Relaxed surfaces of TiW7Se8S8 (P3m1)

Miller indices refer to the conventional cell with roughly a = 6.5 Å, c = 12.8 Å. A slab's termination, or an adsorbate's site, needn't be the most stable one. Unless it was free, the lattice is the bulk crystal's, which may come from another functional.

A (0001) slab (8 S, 8 Se, 1 Ti and 7 W atoms), relaxed in r2SCAN+D4 with the first 8 atoms held:
24
Lattice="6.5272 0 0 -3.2636 5.6527 0 0 0 24.1931" pbc="T T F"
S 0 1.882 10.574
S 3.264 1.884 10.572
S -1.633 4.712 10.574
S 1.633 4.712 10.574
S 0 3.768 13.631
S 1.623 0.937 13.651
S 4.904 0.937 13.651
S 3.264 3.778 13.651
Se 0 1.885 7.37
Se 3.264 1.884 7.368
Se -1.631 4.71 7.37
Se 1.631 4.71 7.37
W 1.632 0.942 9.057
W 4.895 0.942 9.057
W 0 3.768 9.059
W 3.264 3.768 9.057
W 0 1.877 15.137
Ti 3.264 1.884 15.126
W -1.639 4.714 15.137
W 1.639 4.714 15.137
Se 1.634 0.944 16.824
Se 4.893 0.944 16.824
Se 0 3.768 16.822
Se 3.264 3.765 16.824

A (0001) slab (8 S, 8 Se, 1 Ti and 7 W atoms), relaxed in r2SCAN+D4 with the first 8 atoms held:
24
Lattice="6.5272 0 0 -3.2636 5.6527 0 0 0 24.4141" pbc="T T F"
Se 1.636 0.944 10.559
Se 4.891 0.944 10.559
Se 0 3.768 10.562
Se 3.264 3.764 10.559
Se 0 1.885 13.841
Se 3.264 1.884 13.84
Se -1.632 4.71 13.841
Se 1.632 4.71 13.841
S 1.622 0.937 7.387
S 4.905 0.937 7.387
S 0 3.768 7.37
S 3.264 3.78 7.387
W 0 1.876 8.88
Ti 3.264 1.884 8.862
W -1.639 4.715 8.88
W 1.639 4.715 8.88
W 1.632 0.942 15.528
W 4.895 0.942 15.528
W 0 3.768 15.529
W 3.264 3.768 15.528
S 0 1.884 17.046
S 3.264 1.884 17.046
S -1.632 4.711 17.046
S 1.632 4.711 17.046
